Relaxed crystal structures

Ni6InSi (P4/mmm), relaxed in r2SCAN:
{"group": "P4/mmm", "cell": {"a": 3.603, "c": 7.099}, "sites": [["Ni", "1a", 0, 0, 0], ["Ni", "1b", 0, 0, 0.5], ["Ni", "4i", 0, 0.5, 0.2736], ["In", "1c", 0.5, 0.5, 0], ["Si", "1d", 0.5, 0.5, 0.5]]}

Ni6InSi (P4/mmm), relaxed in LDA:
{"group": "P4/mmm", "cell": {"a": 3.568, "c": 6.953}, "sites": [["Ni", "1a", 0, 0, 0], ["Ni", "1b", 0, 0, 0.5], ["Ni", "4i", 0, 0.5, 0.2728], ["In", "1c", 0.5, 0.5, 0], ["Si", "1d", 0.5, 0.5, 0.5]]}

PrRhIn2 (Cmcm), relaxed in r2SCAN:
{"group": "Cmcm", "cell": {"a": 4.469, "b": 10.359, "c": 7.898}, "sites": [["Pr", "4c", 0, 0.0663, 0.25], ["Rh", "4c", 0, 0.7872, 0.25], ["In", "8f", 0, 0.3523, 0.0511]]}

CaLaGe3 (Cmcm), relaxed in r2SCAN:
{"group": "Cmcm", "cell": {"a": 4.519, "b": 26.286, "c": 4.248}, "sites": [["La", "4c", 0, 0.1997, 0.25], ["Ca", "4c", 0, 0.9293, 0.25], ["Ge", "4c", 0, 0.3199, 0.25], ["Ge", "4c", 0, 0.5237, 0.25], ["Ge", "4c", 0, 0.62, 0.25]]}

Hf4FeSn2 (I4/mcm), relaxed in r2SCAN:
{"group": "I4/mcm", "cell": {"a": 10.916, "c": 5.159}, "sites": [["Hf", "16k", 0.0815, 0.2002, 0], ["Fe", "4a", 0, 0, 0.25], ["Sn", "8h", 0.142, 0.642, 0]]}
